Relaxed point defects in Al2WO6 (Pbcn)

Each is one defect in a periodic cell, named by the atoms that it adds and removes. Nearby atoms may have rearranged, and its site needn't be the most stable one. Unless it was free, the lattice is the bulk crystal's, which may come from another functional.

One W vacancy (Al32O96W15, net moment 2 μB), relaxed in r2SCAN:
143
Lattice="0 0 9.61 -8.8024 0 -4.805 0 -16.158 -9.61" pbc="T T T"
O -7.809 -15.533 -11.593
O -7.621 -12.817 -11.621
W -6.626 -14.277 -10.823
O -5.419 -15.516 -10.027
O -5.607 -12.822 -9.983
O -7.809 -11.384 -9.302
O -7.635 -14.109 -9.217
O -3.23 -14.129 -9.233
O -7.607 -8.692 -9.202
Al -0.007 -15.357 -8.417
Al -4.415 -15.313 -8.408
Al -6.63 -12.583 -8.426
Al -2.204 -12.626 -8.448
W -8.785 -9.972 -8.412
O -5.528 -8.672 -7.733
O -1.2 -14.19 -7.602
O -5.599 -14.117 -7.605
O -5.429 -11.396 -7.608
O -3.234 -12.839 -6.862
O -7.812 -15.526 -6.796
O -3.412 -15.526 -6.789
O -7.622 -12.81 -6.835
O -7.753 -10.079 -6.817
O -3.399 -10.134 -6.839
O -7.568 -7.475 -6.781
O -7.762 -4.768 -6.822
Al -6.447 -8.933 -6.218
Al -0.069 -11.594 -6.141
W -6.626 -14.265 -6.01
W -2.201 -14.274 -6.014
Al -4.433 -11.67 -6.042
Al -2.205 -8.971 -5.97
W -8.764 -6.217 -6.005
W -4.37 -6.22 -6.009
Al -8.792 -11.617 -5.88
O -5.416 -15.519 -5.227
O -1.011 -15.526 -5.219
O -5.616 -12.82 -5.174
O -1.218 -12.812 -5.192
O -5.47 -10.114 -5.241
O -1.064 -10.147 -5.166
O -5.64 -7.484 -5.224
O -5.394 -4.78 -5.17
O -3.437 -11.404 -4.452
O -7.637 -14.164 -4.419
O -3.233 -14.12 -4.418
O -7.835 -11.475 -4.387
O -3.239 -8.721 -4.39
O -7.747 -6.127 -4.401
O -3.373 -6.061 -4.414
O -7.594 -3.365 -4.425
O -7.807 -0.665 -4.39
Al -4.418 -15.311 -3.612
Al -0.005 -15.322 -3.608
Al -6.67 -12.567 -3.603
Al -2.212 -12.589 -3.61
W -4.442 -9.972 -3.627
Al -2.191 -7.259 -3.592
Al -8.801 -4.495 -3.568
Al -4.38 -4.497 -3.586
W -6.601 -1.886 -3.595
Al -6.463 -7.086 -3.535
O -8.66 -9.329 -3.085
O -5.732 -8.701 -2.926
O -1.2 -8.711 -2.863
O -5.606 -14.111 -2.797
O -1.196 -14.123 -2.813
O -5.454 -11.397 -2.779
O -0.995 -11.411 -2.757
O -0.998 -6.058 -2.765
O -5.331 -5.96 -2.776
O -5.575 -3.326 -2.76
O -5.415 -0.638 -2.825
O -3.224 -12.82 -2.058
O -3.42 -15.526 -1.997
O -3.451 -10.068 -2.05
O -7.972 -9.939 -2.005
O -3.182 -7.435 -1.977
O -7.549 -7.344 -1.989
O -7.784 -4.731 -2.02
O -3.34 -4.737 -2.012
O -7.619 -2.043 -2.007
O -3.217 -2.043 -2.006
W -2.194 -14.298 -1.216
Al -4.44 -11.688 -1.244
Al -2.185 -8.893 -1.231
Al -6.621 -8.848 -1.233
Al -6.594 -3.58 -1.194
Al -2.152 -3.569 -1.183
Al -4.413 -0.822 -1.204
W -4.321 -6.169 -1.14
O -1.189 -10.281 -0.672
O -5.569 -7.419 -0.459
O -1.021 -15.559 -0.433
O -1.203 -12.893 -0.396
O -5.434 -10.085 -0.431
O -1.117 -7.513 -0.396
O -0.971 -4.777 -0.355
O -1.181 -2.065 -0.387
O -5.583 -2.045 -0.387
O -5.373 -4.739 -0.346
O -3.423 -11.447 0.316
O -3.118 -8.745 0.437
O -3.311 -6.073 0.413
O -7.769 -6.013 0.402
O -3.194 -3.355 0.381
O -7.597 -3.338 0.38
O -7.802 -0.643 0.42
O -3.406 -0.649 0.417
W -4.345 -10.002 1.13
Al -2.089 -7.298 1.215
Al -6.582 -7.228 1.161
Al -8.784 -4.504 1.207
Al -4.401 -4.477 1.237
W -6.607 -1.871 1.203
W -2.215 -1.876 1.21
O -1.057 -11.545 1.973
O -5.388 -6.042 2.007
O -1 -5.996 2.012
O -1.194 -3.33 2.045
O -1.004 -0.659 1.985
O -5.411 -0.641 1.983
O -5.583 -3.331 2.05
O -1.069 -8.63 2.192
O -3.149 -7.468 2.826
O -3.379 -4.766 2.791
O -7.618 -2.057 2.798
O -3.227 -2.05 2.798
W -0.013 -6.215 3.619
Al -6.58 -3.576 3.616
Al -2.178 -3.566 3.619
Al -4.411 -0.819 3.607
Al -0.011 -0.837 3.609
O -1.192 -7.411 4.441
O -0.998 -4.742 4.448
O -5.581 -2.053 4.417
O -1.185 -2.048 4.417
O -3.201 -3.347 5.181
O -3.403 -0.649 5.226
W -2.209 -1.875 6.017
O -1.174 -3.338 6.843
O -1.004 -0.647 6.787
Al -0.001 -0.848 8.404
